Relaxed structures from a DFT study of the hcp Ru(0001) / 7.3 Cl atoms per nm² / CsCl-type NiAl(110) junction

They can include metastable forms and reference structures, such as a clean host or a free molecule. Learned potentials proposed many of the starting structures, and made any amorphous part.

One of the parted halves (32 Al, 2 Cl and 31 Ni atoms), relaxed in r2SCAN with the first 28 atoms held:
65
Lattice="7.0848 0 0 2.4468 11.5406 0 0 0 35" pbc="T T F"
Al 4.161 0.694 25.312
Ni 1.806 1.518 25.312
Al 6.535 2.342 25.312
Ni 4.18 3.167 25.312
Al 1.824 3.991 25.312
Ni 6.553 4.815 25.312
Al 4.198 5.64 25.312
Ni 1.842 6.464 25.312
Al 6.572 7.288 25.312
Ni 4.216 8.113 25.312
Al 8.946 8.937 25.312
Ni 6.59 9.761 25.312
Al 4.234 10.586 25.312
Ni 8.964 11.41 25.312
Al 0.619 0.694 27.329
Ni 5.348 1.518 27.329
Al 2.993 2.342 27.329
Ni 7.722 3.167 27.329
Al 5.367 3.991 27.329
Ni 3.011 4.815 27.329
Al 7.74 5.64 27.329
Ni 5.385 6.464 27.329
Al 3.029 7.288 27.329
Ni 7.759 8.113 27.329
Al 5.403 8.937 27.329
Ni 3.048 9.761 27.329
Al 7.777 10.586 27.329
Ni 5.421 11.41 27.329
Cl 3.951 1.252 17.61
Cl 4.405 5.094 17.613
Al 2.898 2.328 19.257
Al 5.458 4.012 19.257
Al 0.48 0.783 19.402
Ni 5.392 1.628 19.387
Ni 7.72 3.169 19.431
Ni 2.965 4.711 19.389
Al 7.877 5.554 19.402
Al 4.174 0.641 21.238
Ni 4.179 3.168 21.226
Al 4.184 5.696 21.239
Al 6.558 7.332 21.198
Al 8.945 8.938 21.207
Al 4.247 10.545 21.198
Ni 1.825 1.474 21.295
Ni 6.533 4.863 21.296
Ni 1.872 6.53 21.298
Ni 8.932 11.346 21.298
Al 6.517 2.346 21.35
Al 1.841 3.99 21.35
Ni 4.224 8.141 21.422
Ni 6.581 9.736 21.422
Al 0.608 0.681 23.286
Ni 5.34 1.529 23.32
Al 3.003 2.34 23.293
Ni 7.721 3.167 23.317
Al 5.355 3.994 23.293
Ni 3.019 4.805 23.32
Al 7.751 5.653 23.287
Ni 5.397 6.453 23.294
Al 3.033 7.285 23.312
Ni 7.768 8.105 23.298
Al 5.403 8.938 23.321
Ni 3.038 9.77 23.298
Al 7.773 10.59 23.312
Ni 5.409 11.422 23.294

One of the parted halves (7 Al, 6 Cl, 7 Ni and 65 Ru atoms), relaxed in r2SCAN with the first 26 atoms held:
85
Lattice="7.0848 0 0 2.4468 11.5406 0 0 0 35" pbc="T T F"
Ru 3.029 0.592 6.5
Ru 0.493 1.479 6.5
Ru 5.041 2.367 6.5
Ru 2.504 3.255 6.5
Ru 7.052 4.143 6.5
Ru 4.515 5.03 6.5
Ru 1.979 5.918 6.5
Ru 6.527 6.806 6.5
Ru 3.99 7.694 6.5
Ru 8.538 8.581 6.5
Ru 6.001 9.469 6.5
Ru 3.465 10.357 6.5
Ru 8.013 11.244 6.5
Ru 0.003 0 8.635
Ru 4.551 0.888 8.635
Ru 2.014 1.776 8.635
Ru 6.562 2.663 8.635
Ru 4.026 3.551 8.635
Ru 1.489 4.439 8.635
Ru 6.037 5.327 8.635
Ru 3.5 6.214 8.635
Ru 8.048 7.102 8.635
Ru 5.512 7.99 8.635
Ru 2.975 8.878 8.635
Ru 7.523 9.765 8.635
Ru 4.986 10.653 8.635
Ru 3.029 0.59 10.773
Ru 0.485 1.476 10.775
Ru 5.044 2.357 10.774
Ru 2.5 3.256 10.762
Ru 7.054 4.142 10.761
Ru 4.514 5.035 10.767
Ru 1.98 5.924 10.772
Ru 6.521 6.812 10.765
Ru 3.987 7.696 10.771
Ru 8.53 8.584 10.779
Ru 6.002 9.471 10.777
Ru 3.457 10.361 10.774
Ru 8.005 11.248 10.784
Ru 7.073 0 12.94
Ru 4.54 0.875 12.945
Ru 2.007 1.778 12.899
Ru 6.563 2.662 12.926
Ru 4.015 3.541 12.877
Ru 1.504 4.434 12.886
Ru 6.043 5.339 12.87
Ru 3.502 6.23 12.921
Ru 8.038 7.119 12.94
Ru 5.508 7.999 12.939
Ru 2.962 8.88 12.918
Ru 7.517 9.762 12.949
Ru 4.976 10.647 12.929
Ru 4.541 4.981 14.946
Ru 2.946 0.598 15.008
Ru 0.505 1.47 15.003
Ru 5.035 2.375 15.004
Ru 2.511 3.228 15.029
Ru 7.083 4.188 14.967
Ru 1.993 5.936 15.003
Ru 6.496 6.836 15.039
Ru 3.983 7.765 15.01
Ru 8.524 8.558 15.007
Ru 5.978 9.459 14.99
Ru 3.465 10.344 14.977
Ru 8.02 11.2 15.051
Al 6.573 2.816 17.016
Ni 1.651 4.472 17.04
Ni 5.968 5.259 17.03
Al 3.661 6.125 16.991
Al 4.244 1.168 17.135
Ni 4.043 3.59 17.127
Ni 1.919 1.922 17.191
Al 7.847 6.704 17.247
Cl 7.647 10.762 17.584
Cl 1.334 0.152 18.681
Ni 7.284 4.085 18.815
Ni 5.154 2.592 19.017
Ni 2.498 5.732 19.041
Al 2.655 3.371 19.056
Al 4.997 4.973 19.129
Cl 8.421 7.787 19.085
Al 7.448 1.881 19.639
Cl 5.655 1.179 20.719
Cl 3.99 6.108 20.752
Cl 2.032 2.379 21.126

One of the parted halves (28 Al and 28 Ni atoms), relaxed in r2SCAN with the first 28 atoms held:
56
Lattice="7.0848 0 0 2.4468 11.5406 0 0 0 35" pbc="T T F"
Al 4.161 0.694 25.312
Ni 1.806 1.518 25.312
Al 6.535 2.342 25.312
Ni 4.18 3.167 25.312
Al 1.824 3.991 25.312
Ni 6.553 4.815 25.312
Al 4.198 5.64 25.312
Ni 1.842 6.464 25.312
Al 6.572 7.288 25.312
Ni 4.216 8.113 25.312
Al 8.946 8.937 25.312
Ni 6.59 9.761 25.312
Al 4.234 10.586 25.312
Ni 8.964 11.41 25.312
Al 0.619 0.694 27.329
Ni 5.348 1.518 27.329
Al 2.993 2.342 27.329
Ni 7.722 3.167 27.329
Al 5.367 3.991 27.329
Ni 3.011 4.815 27.329
Al 7.74 5.64 27.329
Ni 5.385 6.464 27.329
Al 3.029 7.288 27.329
Ni 7.759 8.113 27.329
Al 5.403 8.937 27.329
Ni 3.048 9.761 27.329
Al 7.777 10.586 27.329
Ni 5.421 11.41 27.329
Al 4.161 0.694 21.216
Al 6.535 2.343 21.215
Al 1.824 3.991 21.216
Al 4.198 5.64 21.216
Al 6.572 7.289 21.215
Al 8.945 8.937 21.216
Al 4.234 10.586 21.215
Ni 1.806 1.519 21.396
Ni 4.179 3.167 21.397
Ni 6.553 4.816 21.396
Ni 1.842 6.464 21.396
Ni 4.216 8.113 21.396
Ni 6.59 9.762 21.396
Ni 8.964 11.41 21.396
Al 0.619 0.694 23.295
Ni 5.349 1.518 23.328
Al 2.993 2.342 23.295
Ni 7.722 3.166 23.328
Al 5.366 3.991 23.295
Ni 3.011 4.816 23.328
Al 7.74 5.639 23.295
Ni 5.385 6.464 23.328
Al 3.029 7.288 23.295
Ni 7.758 8.113 23.328
Al 5.403 8.937 23.295
Ni 3.048 9.761 23.328
Al 7.777 10.586 23.295
Ni 5.421 11.41 23.328

One of the parted halves (7 Al, 6 Cl, 7 Ni and 65 Ru atoms, net moment 0.9 μB), relaxed in r2SCAN with the first 26 atoms held:
85
Lattice="7.0848 0 0 2.4468 11.5406 0 0 0 35" pbc="T T F"
Ru 3.029 0.592 6.5
Ru 0.493 1.479 6.5
Ru 5.041 2.367 6.5
Ru 2.504 3.255 6.5
Ru 7.052 4.143 6.5
Ru 4.515 5.03 6.5
Ru 1.979 5.918 6.5
Ru 6.527 6.806 6.5
Ru 3.99 7.694 6.5
Ru 8.538 8.581 6.5
Ru 6.001 9.469 6.5
Ru 3.465 10.357 6.5
Ru 8.013 11.244 6.5
Ru 0.003 0 8.635
Ru 4.551 0.888 8.635
Ru 2.014 1.776 8.635
Ru 6.562 2.663 8.635
Ru 4.026 3.551 8.635
Ru 1.489 4.439 8.635
Ru 6.037 5.327 8.635
Ru 3.5 6.214 8.635
Ru 8.048 7.102 8.635
Ru 5.512 7.99 8.635
Ru 2.975 8.878 8.635
Ru 7.523 9.765 8.635
Ru 4.986 10.653 8.635
Ru 3.028 0.597 10.787
Ru 0.492 1.482 10.782
Ru 5.048 2.357 10.778
Ru 2.504 3.251 10.763
Ru 7.054 4.137 10.759
Ru 4.517 5.033 10.763
Ru 1.979 5.927 10.767
Ru 6.52 6.812 10.763
Ru 3.991 7.693 10.764
Ru 8.523 8.585 10.772
Ru 5.999 9.473 10.782
Ru 3.458 10.361 10.774
Ru 8.003 11.252 10.788
Ru 7.074 0.001 12.92
Ru 2.006 1.78 12.921
Ru 4.029 3.538 12.875
Ru 1.5 4.437 12.874
Ru 6.047 5.336 12.875
Ru 3.504 6.226 12.912
Ru 8.031 7.117 12.935
Ru 5.507 7.993 12.93
Ru 2.956 8.862 12.874
Ru 4.981 10.649 12.924
Ru 4.541 0.878 12.967
Ru 6.569 2.654 12.953
Ru 7.513 9.766 12.952
Ru 2.539 3.328 14.965
Ru 7.091 4.168 14.972
Ru 4.555 4.983 14.953
Ru 1.985 5.944 15
Ru 6.492 6.837 15.034
Ru 3.985 7.758 14.99
Ru 8.51 8.603 15.012
Ru 5.986 9.472 15.004
Ru 3.42 10.292 14.958
Ru 8.033 11.219 15.03
Ru 3.01 0.545 15.088
Ru 0.474 1.439 15.068
Ru 5.038 2.373 15.05
Ni 2 2.092 16.989
Ni 1.535 4.487 17.046
Ni 5.991 5.211 17.03
Al 3.633 6.117 16.974
Al 6.643 2.786 17.13
Al 3.913 11.339 17.139
Al 4.223 1.152 17.21
Ni 4.014 3.59 17.155
Al 7.815 6.752 17.228
Cl 5.303 0.2 18.844
Al 2.458 3.251 19.015
Ni 7.214 4.165 18.964
Ni 2.45 5.688 19
Cl 4.062 10.362 19.003
Al 4.892 4.992 19.089
Cl 8.341 7.765 19.089
Ni 5.25 2.669 19.221
Cl 3.93 6.106 20.711
Cl 3.391 2.361 20.761
Cl 6.896 3 20.776
